Relaxed structures: NiZrF6

One point defect at a time was put into NiZrF6: Ni vacancy; Zr vacancy; Ni-on-Zr antisite. The perfect cell has 32 atoms. Its lattice was held, and the atoms relaxed.

NiZrF6 (R-3), spin-polarized, relaxed in r2SCAN (VASP):
{"group": "R-3", "cell": {"a": 5.254, "c": 13.992}, "sites": [["F", "18f", 0.0037, 0.3882, 0.7497], ["Ni", "3a", 0, 0, 0], ["Zr", "3b", 0, 0, 0.5]]}

A neutral Ni vacancy in NiZrF6 (R-3), 32-atom cell, spin-polarized, relaxed in r2SCAN (VASP) (doubtful: the result may have an error that comes from the set-up or the analysis):
{"group": "R-3", "cell": {"a": 10.508, "c": 13.992}, "sites": [["F", "18f", 0.0003, 0.3037, 0.7392], ["F", "18f", 0.0082, 0.1751, 0.9049], ["F", "18f", 0.0098, 0.1993, 0.2518], ["F", "18f", 0.0359, 0.8649, 0.417], ["Ni", "9e", 0, 0.5, 0], ["Zr", "3b", 0, 0, 0.5], ["Zr", "9d", 0, 0.5, 0.5]]}

A neutral Ni vacancy in NiZrF6 (R-3), 32-atom cell, spin-polarized, relaxed in PBEsol (Quantum ESPRESSO) (doubtful):
{"group": "R-3", "cell": {"a": 11.109, "c": 13.808}, "sites": [["F", "18f", 0.0046, 0.2726, 0.7324], ["F", "18f", 0.0194, 0.2372, 0.2447], ["F", "18f", 0.0421, 0.1751, 0.9085], ["F", "18f", 0.0807, 0.9113, 0.4167], ["Ni", "9e", 0, 0.5, 0], ["Zr", "3b", 0, 0, 0.5], ["Zr", "9d", 0, 0.5, 0.5]]}

A neutral Zr vacancy in NiZrF6 (R-3), 32-atom cell, spin-polarized, relaxed in PBEsol (Quantum ESPRESSO):
{"group": "R-3", "cell": {"a": 11.109, "c": 13.808}, "sites": [["F", "18f", 0.0018, 0.2362, 0.2521], ["F", "18f", 0.0043, 0.737, 0.2497], ["F", "18f", 0.0693, 0.165, 0.9173], ["F", "18f", 0.0765, 0.8899, 0.4046], ["Ni", "3a", 0, 0, 0], ["Ni", "9e", 0, 0.5, 0], ["Zr", "9d", 0, 0.5, 0.5]]}
